Relaxed structures from a DFT study of an adatom of O on free-standing monolayer ZrNCl (β)

They can include metastable forms and reference structures, such as a clean host or a free molecule. Learned potentials proposed many of the starting structures, and made any amorphous part.

A slab (Cl54N54OZr54), relaxed in rev-vdW-DF2:
163
Lattice="16.242 9.3773 0 -16.242 9.3773 0 0 0 22" pbc="T T F"
Cl 5.412 5.211 7.741
Cl 9.029 5.213 7.741
Cl -7.215 8.327 7.742
Cl -3.603 8.32 7.747
Cl -0.002 8.333 7.747
Cl 3.604 8.343 7.742
Cl 7.217 8.342 7.74
Cl -9.024 11.459 7.741
Cl -5.409 11.456 7.74
Cl -1.799 11.463 7.749
Cl 5.404 11.475 7.747
Cl 9.028 11.465 7.749
Cl 7.216 14.586 7.747
Cl -0.007 2.064 7.789
Cl 3.601 2.079 7.761
Cl -5.403 5.196 7.756
Cl -1.803 5.178 7.769
Cl 1.799 5.201 7.754
Cl -10.838 8.335 7.754
Cl 10.838 8.34 7.757
Cl 14.443 8.339 7.799
Cl 12.649 11.448 7.781
Cl 1.798 11.478 7.755
Cl -3.6 14.594 7.757
Cl -0.003 14.608 7.781
Cl 3.583 14.605 7.769
Cl 1.784 17.716 7.789
Zr 7.218 4.168 9.544
Zr -9.023 7.292 9.55
Zr 1.804 7.295 9.55
Zr 5.41 7.299 9.544
Zr 9.019 7.296 9.548
Zr -7.216 10.413 9.544
Zr -3.608 10.409 9.548
Zr 7.211 10.426 9.548
Zr -5.414 13.54 9.548
Zr 1.802 1.04 9.595
Zr -3.599 4.149 9.579
Zr -7.218 4.168 9.556
Zr 0.001 4.159 9.577
Zr 3.61 4.169 9.554
Zr -12.64 7.299 9.577
Zr -5.408 7.281 9.552
Zr -1.802 7.285 9.558
Zr 12.63 7.292 9.576
Zr -10.827 10.42 9.554
Zr 0.001 10.42 9.555
Zr 3.601 10.43 9.552
Zr 10.821 10.424 9.558
Zr 14.453 10.398 9.623
Zr -1.804 13.537 9.558
Zr 1.794 13.564 9.579
Zr 5.408 13.551 9.558
Zr -0.01 16.695 9.623
N -5.413 3.126 10.019
N 1.808 3.131 10.025
N 5.417 3.128 10.002
N -7.216 6.248 10.004
N -3.604 6.235 10.015
N 10.824 6.249 10.007
N -10.826 6.252 10.009
N 0.002 6.253 10.008
N 3.61 6.256 9.999
N 7.216 6.254 9.996
N -12.627 9.378 10.025
N -9.019 9.375 9.999
N -5.411 9.367 9.999
N -1.802 9.372 10.006
N 1.803 9.382 10.004
N 5.406 9.385 9.999
N 9.014 9.38 10.002
N 12.621 9.378 10.037
N -7.219 12.499 9.996
N -3.612 12.494 10.002
N 0.001 12.504 10.019
N 3.597 12.516 10.015
N 7.216 12.508 10.006
N -1.81 15.619 10.037
N 0.01 0.006 10.073
N -1.796 3.094 10.058
N 1.782 15.652 10.057
N -7.222 4.168 11.728
N 0 4.182 11.734
N 3.626 4.181 11.725
N 7.225 4.172 11.715
N -12.62 7.287 11.734
N -9.016 7.293 11.719
N -5.41 7.286 11.723
N -1.806 7.291 11.728
N 1.808 7.3 11.719
N 5.416 7.301 11.715
N 9.017 7.295 11.718
N -10.808 10.427 11.725
N -7.211 10.417 11.715
N -3.611 10.407 11.72
N -0.001 10.417 11.728
N 3.605 10.427 11.723
N 7.208 10.424 11.72
N 10.8 10.427 11.732
N -5.416 13.538 11.718
N -1.813 13.517 11.732
N 5.411 13.545 11.728
N 1.836 1.06 11.772
N -3.604 4.155 11.75
N 12.621 7.286 11.751
N 14.428 10.377 11.831
N 1.796 13.556 11.75
N -0.041 16.682 11.83
Zr -5.422 3.131 12.193
Zr -1.795 3.117 12.223
Zr 1.822 3.148 12.198
Zr 5.424 3.131 12.177
Zr -3.606 6.245 12.185
Zr 10.809 6.241 12.174
Zr -10.822 6.253 12.181
Zr -7.218 6.252 12.177
Zr 0.004 6.256 12.18
Zr 3.614 6.261 12.173
Zr 7.214 6.253 12.169
Zr -12.605 9.381 12.198
Zr -9.013 9.377 12.173
Zr -5.414 9.368 12.172
Zr -1.804 9.371 12.178
Zr 1.805 9.378 12.177
Zr 5.406 9.382 12.172
Zr 8.999 9.379 12.174
Zr 12.579 9.383 12.182
Zr -7.22 12.498 12.168
Zr -3.62 12.481 12.174
Zr 0.001 12.494 12.192
Zr 3.606 12.509 12.185
Zr 7.213 12.507 12.178
Zr -1.826 15.58 12.182
Zr 1.802 15.642 12.223
Zr 0.046 0.025 12.316
Cl 3.655 2.11 13.998
Cl 0.083 2.254 14.02
Cl -9.021 5.21 13.986
Cl -5.421 5.212 13.992
Cl -1.807 5.224 13.997
Cl 1.829 5.247 13.985
Cl 5.428 5.222 13.98
Cl 9.019 5.207 13.978
Cl -14.25 8.323 14.02
Cl -10.783 8.338 13.985
Cl -7.21 8.336 13.981
Cl -3.611 8.333 13.984
Cl 0.002 8.337 13.985
Cl 3.614 8.343 13.981
Cl 7.21 8.337 13.979
Cl 10.783 8.325 13.997
Cl -1.813 11.447 13.989
Cl 12.607 11.45 14.017
Cl -9.005 11.467 13.98
Cl -5.416 11.453 13.979
Cl 1.803 11.454 13.992
Cl 5.411 11.461 13.985
Cl 9.007 11.461 13.989
Cl -3.641 14.552 13.996
Cl -0.023 14.57 14.017
Cl 3.62 14.578 13.998
Cl 14.035 8.103 14.26
O -0.777 18.302 14.252

A slab (Cl54N54OZr54, charge -1, net moment 1 μB), relaxed in rev-vdW-DF2:
163
Lattice="16.242 9.3773 0 -16.242 9.3773 0 0 0 22" pbc="T T F"
Cl -3.589 2.072 7.732
Cl -0.001 2.088 7.73
Cl 3.588 2.071 7.72
Cl -9.017 5.206 7.685
Cl -5.402 5.192 7.696
Cl -1.803 5.192 7.703
Cl 1.803 5.198 7.695
Cl 5.405 5.2 7.681
Cl 9.014 5.203 7.672
Cl -14.44 8.337 7.73
Cl -10.85 8.339 7.705
Cl -7.225 8.325 7.68
Cl -3.609 8.326 7.677
Cl 0.001 8.347 7.672
Cl 3.613 8.343 7.673
Cl 7.227 8.34 7.677
Cl 10.844 8.343 7.703
Cl 14.433 8.334 7.73
Cl -9.043 11.449 7.684
Cl -5.418 11.455 7.673
Cl -1.801 11.474 7.681
Cl 1.805 11.485 7.684
Cl 5.42 11.472 7.68
Cl 9.045 11.459 7.696
Cl -3.6 14.594 7.696
Cl 0 14.612 7.72
Cl 3.595 14.604 7.705
Zr -3.589 4.15 9.531
Zr -7.203 4.159 9.507
Zr 0.003 4.168 9.525
Zr 3.598 4.158 9.513
Zr 7.207 4.16 9.49
Zr -12.643 7.299 9.531
Zr -9.024 7.288 9.499
Zr -5.409 7.283 9.497
Zr -1.803 7.297 9.493
Zr 1.807 7.304 9.487
Zr 5.412 7.294 9.487
Zr 9.021 7.291 9.493
Zr -10.852 10.413 9.519
Zr -7.229 10.41 9.489
Zr -3.611 10.421 9.487
Zr 0.001 10.433 9.49
Zr 3.612 10.434 9.489
Zr 7.23 10.42 9.497
Zr 10.854 10.411 9.531
Zr -5.422 13.538 9.487
Zr 5.419 13.548 9.5
Zr -1.802 13.56 9.513
Zr 1.798 13.57 9.52
Zr -3.608 16.668 9.525
Zr -1.771 1.022 9.584
Zr 1.764 1.027 9.578
Zr -0.007 16.713 9.578
N -10.819 6.247 9.95
N -7.213 6.243 9.947
N 7.211 6.246 9.934
N 0.003 6.276 9.939
N 3.609 6.254 9.938
N -9.035 9.372 9.948
N -5.417 9.371 9.935
N -1.803 9.387 9.935
N 1.808 9.395 9.932
N 5.418 9.383 9.935
N -7.232 12.492 9.932
N -3.611 12.502 9.939
N 3.608 12.516 9.948
N 7.229 12.502 9.947
N -5.433 15.614 9.939
N 0 0 9.975
N -5.4 3.118 9.974
N -1.788 3.118 10.004
N 1.799 3.123 9.991
N 5.406 3.12 9.955
N -3.604 6.243 9.953
N -12.655 9.378 9.999
N 9.033 9.377 9.953
N 12.648 9.367 10.004
N 0.001 12.513 9.955
N -1.805 15.636 9.991
N 1.793 15.648 10
N -7.21 4.163 11.677
N -3.603 4.168 11.7
N 0.006 4.218 11.673
N 3.622 4.183 11.681
N 7.216 4.165 11.66
N -12.606 7.278 11.681
N -9.011 7.289 11.667
N -5.412 7.291 11.665
N -1.808 7.309 11.66
N 1.815 7.317 11.651
N 5.418 7.302 11.656
N 9.008 7.289 11.66
N -10.826 10.419 11.687
N -7.221 10.411 11.658
N -3.615 10.412 11.656
N 0.001 10.423 11.661
N 3.615 10.426 11.658
N 7.222 10.419 11.665
N 10.831 10.413 11.7
N -5.43 13.525 11.651
N -1.811 13.527 11.681
N 1.805 13.544 11.688
N 5.424 13.537 11.667
N -3.65 16.64 11.673
N -1.802 1.04 11.782
N 1.791 1.052 11.793
N -0.015 16.678 11.794
Zr -5.403 3.119 12.147
Zr 5.415 3.127 12.13
Zr -10.818 6.246 12.124
Zr -7.213 6.247 12.12
Zr 7.213 6.249 12.109
Zr -3.604 6.255 12.125
Zr 0.006 6.277 12.114
Zr 3.614 6.267 12.113
Zr -9.024 9.372 12.12
Zr -5.417 9.373 12.109
Zr -1.805 9.383 12.11
Zr 1.809 9.389 12.107
Zr 5.417 9.382 12.109
Zr 9.022 9.371 12.124
Zr -7.226 12.494 12.107
Zr -3.62 12.492 12.113
Zr -0.001 12.502 12.131
Zr 3.613 12.506 12.12
Zr 7.226 12.5 12.12
Zr -5.433 15.611 12.114
Zr -1.788 3.132 12.178
Zr 1.812 3.15 12.165
Zr -12.636 9.374 12.169
Zr 12.635 9.36 12.178
Zr -1.822 15.611 12.166
Zr 1.806 15.634 12.169
Zr -16.233 9.373 12.468
Cl -9.013 5.204 13.935
Cl -5.42 5.222 13.943
Cl 5.43 5.228 13.931
Cl -1.826 5.287 13.941
Cl 1.857 5.318 13.932
Cl -10.77 8.328 13.942
Cl -7.209 8.334 13.929
Cl -3.614 8.347 13.926
Cl 7.206 8.334 13.926
Cl 10.749 8.315 13.941
Cl 0.004 8.355 13.924
Cl 3.621 8.355 13.921
Cl -5.426 11.441 13.921
Cl -1.812 11.439 13.931
Cl 1.811 11.446 13.933
Cl -9.007 11.463 13.933
Cl 5.42 11.453 13.929
Cl 9.009 11.46 13.943
Cl -3.678 14.487 13.932
Cl 3.645 14.541 13.942
Cl -7.234 14.573 13.924
Cl -3.627 2.094 13.979
Cl 3.658 2.117 13.971
Cl -14.178 8.187 14.014
Cl -0.004 14.529 13.971
Cl 0.099 2.587 14.071
Cl -2.194 17.374 14.073
O 15.756 9.653 14.328

A slab (Cl54N54OZr54, charge -2), relaxed in rev-vdW-DF2:
163
Lattice="16.242 9.3773 0 -16.242 9.3773 0 0 0 22" pbc="T T F"
Cl -9.006 5.2 7.519
Cl -5.396 5.194 7.536
Cl 5.396 5.194 7.536
Cl 9.006 5.2 7.519
Cl -7.219 8.333 7.522
Cl -3.606 8.336 7.522
Cl 3.606 8.336 7.522
Cl 7.219 8.333 7.522
Cl 0 8.355 7.519
Cl -9.046 11.453 7.536
Cl -5.416 11.463 7.522
Cl -1.8 11.485 7.536
Cl 1.8 11.485 7.536
Cl 5.416 11.463 7.522
Cl 9.046 11.453 7.536
Cl -3.587 2.071 7.587
Cl 0 2.101 7.592
Cl 3.587 2.071 7.587
Cl -1.803 5.195 7.554
Cl 1.803 5.195 7.554
Cl -14.423 8.327 7.592
Cl -10.842 8.341 7.554
Cl 10.842 8.341 7.554
Cl 14.423 8.327 7.592
Cl -3.598 14.596 7.553
Cl 0 14.613 7.587
Cl 3.597 14.596 7.554
Zr -9.016 7.288 9.348
Zr -5.403 7.286 9.347
Zr -1.803 7.303 9.348
Zr 1.803 7.303 9.348
Zr 5.403 7.286 9.346
Zr 9.016 7.288 9.348
Zr -7.231 10.413 9.346
Zr -3.608 10.433 9.346
Zr 3.608 10.433 9.346
Zr 7.231 10.413 9.346
Zr -5.423 13.542 9.348
Zr 5.423 13.542 9.348
Zr -3.584 4.144 9.388
Zr 3.584 4.145 9.388
Zr -7.198 4.156 9.353
Zr 0 4.164 9.391
Zr 7.199 4.156 9.352
Zr -12.636 7.295 9.391
Zr 12.636 7.295 9.391
Zr -10.86 10.409 9.388
Zr 0 10.443 9.352
Zr 10.861 10.409 9.388
Zr -1.797 13.578 9.388
Zr 1.797 13.578 9.388
Zr -1.755 1.013 9.479
Zr 1.754 1.013 9.479
Zr 0 16.729 9.479
N 0 0 9.795
N -5.4 3.118 9.821
N 5.401 3.118 9.82
N -10.798 6.234 9.79
N -7.203 6.242 9.788
N -3.602 6.245 9.8
N 3.602 6.245 9.799
N 7.203 6.242 9.788
N 10.798 6.234 9.79
N 0 6.287 9.79
N -9.033 9.374 9.8
N -5.414 9.377 9.785
N -1.804 9.396 9.788
N 1.804 9.396 9.788
N 5.414 9.377 9.785
N 9.033 9.374 9.8
N -7.235 12.495 9.788
N -3.608 12.513 9.8
N 0 12.519 9.82
N 3.608 12.513 9.8
N 7.235 12.495 9.788
N -1.789 3.117 9.867
N 1.789 3.117 9.867
N -12.648 9.368 9.867
N 12.648 9.368 9.867
N -1.805 15.647 9.867
N 1.805 15.647 9.867
N -7.212 4.164 11.522
N 0 4.236 11.524
N 7.212 4.164 11.522
N -12.574 7.259 11.524
N -8.997 7.288 11.511
N -5.41 7.297 11.514
N -1.813 7.319 11.511
N 1.813 7.319 11.511
N 5.41 7.297 11.514
N 8.997 7.288 11.511
N 12.574 7.26 11.524
N -7.218 10.414 11.514
N -3.614 10.421 11.514
N 0 10.427 11.522
N 3.614 10.421 11.514
N 7.218 10.414 11.514
N -5.432 13.525 11.511
N 5.432 13.525 11.511
N -3.613 4.175 11.555
N 3.614 4.175 11.555
N -10.82 10.419 11.555
N 10.82 10.419 11.555
N -1.809 13.538 11.555
N 1.809 13.538 11.555
N -1.812 1.046 11.698
N 1.813 1.046 11.698
N 0 16.662 11.698
Zr -5.407 3.122 11.997
Zr -1.793 3.127 12.044
Zr 1.793 3.127 12.044
Zr 5.407 3.122 11.997
Zr -10.807 6.239 11.968
Zr -7.208 6.247 11.964
Zr 7.208 6.247 11.964
Zr 10.807 6.239 11.968
Zr -3.605 6.258 11.974
Zr 0 6.276 11.968
Zr 3.605 6.258 11.974
Zr -12.638 9.367 12.044
Zr -9.02 9.371 11.974
Zr -5.414 9.377 11.96
Zr -1.806 9.389 11.964
Zr 1.806 9.389 11.964
Zr 5.414 9.377 11.96
Zr 9.02 9.371 11.974
Zr 12.638 9.367 12.045
Zr -7.228 12.496 11.964
Zr -3.617 12.504 11.974
Zr 0 12.511 11.997
Zr 3.617 12.504 11.974
Zr 7.228 12.496 11.964
Zr -1.811 15.639 12.044
Zr 1.811 15.638 12.044
Zr 0 0 12.702
Cl -9.001 5.197 13.787
Cl -5.43 5.231 13.799
Cl 5.43 5.231 13.799
Cl 9.001 5.197 13.787
Cl -1.849 5.326 13.803
Cl 1.849 5.326 13.803
Cl -10.705 8.316 13.803
Cl -7.196 8.334 13.785
Cl 7.196 8.334 13.785
Cl 10.705 8.316 13.803
Cl -3.619 8.355 13.785
Cl 0 8.361 13.787
Cl 3.619 8.355 13.785
Cl -5.426 11.442 13.785
Cl -1.816 11.437 13.799
Cl 1.816 11.437 13.799
Cl 5.426 11.442 13.785
Cl -8.997 11.464 13.799
Cl 8.997 11.464 13.799
Cl -3.688 14.49 13.803
Cl 3.688 14.491 13.803
Cl -3.673 2.121 13.862
Cl 3.673 2.121 13.862
Cl 0 2.631 13.911
Cl -13.964 8.062 13.911
Cl 13.963 8.062 13.911
Cl 0 14.513 13.862
O 16.238 9.376 14.481
